Relaxed structures: Fm-3m Pd(111) on P3121 GaPO4(10-10)

8 cells of Pd(111) on 1 of GaPO4(10-10), with [1-21] along [1-210]; the film is strained by +1.5% and +0.1% in the plane and −0.5% along its normal. The learned potential PET-MAD placed the film on the substrate, for up to three pairs of terminations. DFT then relaxed up to 6 Å on each side of the interface, with the rest of the substrate held and the rest of the film rigid, and the same atoms of each slab alone.

The interface (Ga15O60P15Pd48), relaxed in r2SCAN+rVV10:
138
Lattice="4.8423 0 0 0 11.0317 0 0 0 50.4" pbc="T T F"
O 4.493 2.232 7.189
O 2.364 1.399 8.324
P 3.863 1.833 8.433
O 4.492 0.606 9.222
Ga 1.389 0.32 9.306
O 3.915 2.981 9.542
O 3.604 8.827 9.506
P 2.81 9.055 10.709
O 1.82 10.299 10.655
O 1.912 7.865 11.135
Ga 3.429 2.827 11.219
O 1.737 2.086 11.382
O 3.676 9.445 11.994
O 3.671 4.29 12.199
O 4.412 1.424 12.413
O 4.296 6.685 12.52
P 1.09 1.75 12.738
Ga 1.127 7.382 12.661
P 3.524 5.516 13.112
Ga 3.424 10.819 13.086
O 2.058 5.906 13.295
O 1.767 0.549 13.384
O 1.188 2.978 13.628
O 1.146 8.8 13.846
O 4.077 5.123 14.494
O 4.194 10.399 14.685
Ga 0.229 3.677 15.018
P 0.236 9.193 15.018
O 4.194 7.987 15.351
O 4.077 2.231 15.542
O 1.139 9.586 16.19
O 1.246 4.31 16.386
O 2.047 1.446 16.714
O 1.823 6.722 16.72
P 3.514 1.839 16.91
Ga 3.517 7.354 16.916
Ga 1.096 0 17.313
P 1.093 5.516 17.319
O 4.245 0.633 17.51
O 4.468 5.908 17.515
O 3.668 3.044 17.843
O 3.561 8.8 18.039
O 1.656 5.123 18.687
O 1.773 10.399 18.878
Ga 2.65 3.677 19.211
P 2.657 9.193 19.211
O 1.773 7.987 19.545
O 1.656 2.231 19.735
O 3.561 9.586 20.384
O 3.668 4.31 20.58
O 4.468 1.446 20.908
O 4.245 6.722 20.913
P 1.093 1.839 21.104
Ga 1.096 7.354 21.11
Ga 3.517 0 21.507
P 3.514 5.516 21.512
O 1.823 0.633 21.703
O 2.047 5.908 21.709
O 1.246 3.044 22.036
O 1.139 8.8 22.233
O 4.077 5.123 22.881
O 4.194 10.399 23.072
Ga 0.229 3.677 23.405
P 0.236 9.193 23.405
O 4.194 7.987 23.738
O 4.077 2.231 23.929
O 1.149 9.581 24.58
O 1.266 4.448 24.674
O 1.767 6.888 25.045
O 2.07 1.41 25.126
P 3.543 1.782 25.297
Ga 3.432 7.626 25.371
P 1.114 5.637 25.615
Ga 1.16 10.966 25.811
O 4.303 0.589 25.855
O 4.415 5.919 25.895
O 3.735 2.966 26.252
O 3.686 8.88 26.596
O 1.749 5.233 26.941
Ga 3.436 4.542 26.998
O 1.957 10.548 27.346
P 2.832 9.363 27.876
O 1.866 8.18 28.133
O 4.067 4.408 28.64
O 3.689 9.759 29.011
O 4.538 6.84 29.055
P 3.803 5.618 29.588
O 2.298 5.848 29.665
Ga 1.313 7.524 29.765
O 4.393 5.174 30.934
Pd 3.595 9.452 31.939
Pd 3.575 1.073 32.138
Pd 1.201 8.097 32.073
Pd 1.147 10.788 32.084
Pd 1.171 2.458 32.214
Pd 3.59 3.739 32.306
Pd 1.341 5.292 32.302
Pd 3.632 6.785 32.323
Pd 0.297 9.414 34.32
Pd 2.729 10.773 34.344
Pd 0.336 1.118 34.4
Pd 2.8 2.492 34.422
Pd 2.775 8.073 34.375
Pd 0.414 3.901 34.461
Pd 2.848 5.285 34.477
Pd 0.417 6.678 34.451
Pd 1.949 1.137 36.605
Pd 4.382 2.515 36.629
Pd 1.972 3.895 36.648
Pd 1.968 6.673 36.64
Pd 4.37 8.053 36.614
Pd 1.929 9.42 36.577
Pd 4.351 10.796 36.597
Pd 4.393 5.282 36.654
Pd 3.542 1.143 38.835
Pd 1.121 2.522 38.835
Pd 3.542 3.901 38.835
Pd 1.121 5.28 38.835
Pd 3.542 6.659 38.835
Pd 1.121 8.038 38.835
Pd 3.542 9.417 38.835
Pd 1.121 10.796 38.835
Pd 0.308 1.14 41.045
Pd 2.73 2.519 41.045
Pd 0.308 3.898 41.045
Pd 2.73 5.277 41.045
Pd 0.308 6.656 41.045
Pd 2.73 8.035 41.045
Pd 0.308 9.414 41.045
Pd 2.73 10.793 41.045
Pd 1.918 1.143 43.283
Pd 4.339 2.522 43.283
Pd 1.918 3.901 43.283
Pd 4.339 5.28 43.283
Pd 1.918 6.658 43.283
Pd 4.339 8.037 43.283
Pd 1.918 9.416 43.283
Pd 4.339 10.795 43.283

The strained slab of Fm-3m Pd(111) alone (Pd48), relaxed in r2SCAN+rVV10:
48
Lattice="4.8423 0 0 0 11.0317 0 0 0 25.6" pbc="T T F"
Pd 3.588 1.128 7.248
Pd 3.587 9.406 7.247
Pd 1.166 10.782 7.248
Pd 1.17 2.507 7.252
Pd 3.598 3.887 7.254
Pd 1.179 5.266 7.256
Pd 3.6 6.644 7.255
Pd 1.17 8.025 7.251
Pd 0.333 1.127 9.488
Pd 2.758 2.506 9.49
Pd 0.342 3.885 9.492
Pd 2.767 5.264 9.494
Pd 0.342 6.644 9.493
Pd 2.756 8.023 9.489
Pd 0.331 9.401 9.488
Pd 2.751 10.781 9.488
Pd 1.928 1.125 11.696
Pd 4.351 2.504 11.697
Pd 1.932 3.883 11.698
Pd 4.354 5.262 11.699
Pd 1.931 6.641 11.698
Pd 4.349 8.02 11.697
Pd 1.925 9.399 11.695
Pd 4.347 10.778 11.695
Pd 3.528 1.123 13.906
Pd 1.107 2.502 13.906
Pd 3.528 3.881 13.906
Pd 1.107 5.26 13.906
Pd 3.528 6.639 13.906
Pd 1.107 8.018 13.906
Pd 3.528 9.396 13.906
Pd 1.107 10.775 13.906
Pd 0.294 1.12 16.116
Pd 2.716 2.499 16.116
Pd 0.294 3.878 16.116
Pd 2.716 5.257 16.116
Pd 0.294 6.636 16.116
Pd 2.716 8.015 16.116
Pd 0.294 9.394 16.116
Pd 2.716 10.773 16.116
Pd 1.904 1.123 18.353
Pd 4.325 2.502 18.353
Pd 1.904 3.88 18.353
Pd 4.325 5.259 18.353
Pd 1.904 6.638 18.353
Pd 4.325 8.017 18.353
Pd 1.904 9.396 18.353
Pd 4.325 10.775 18.353
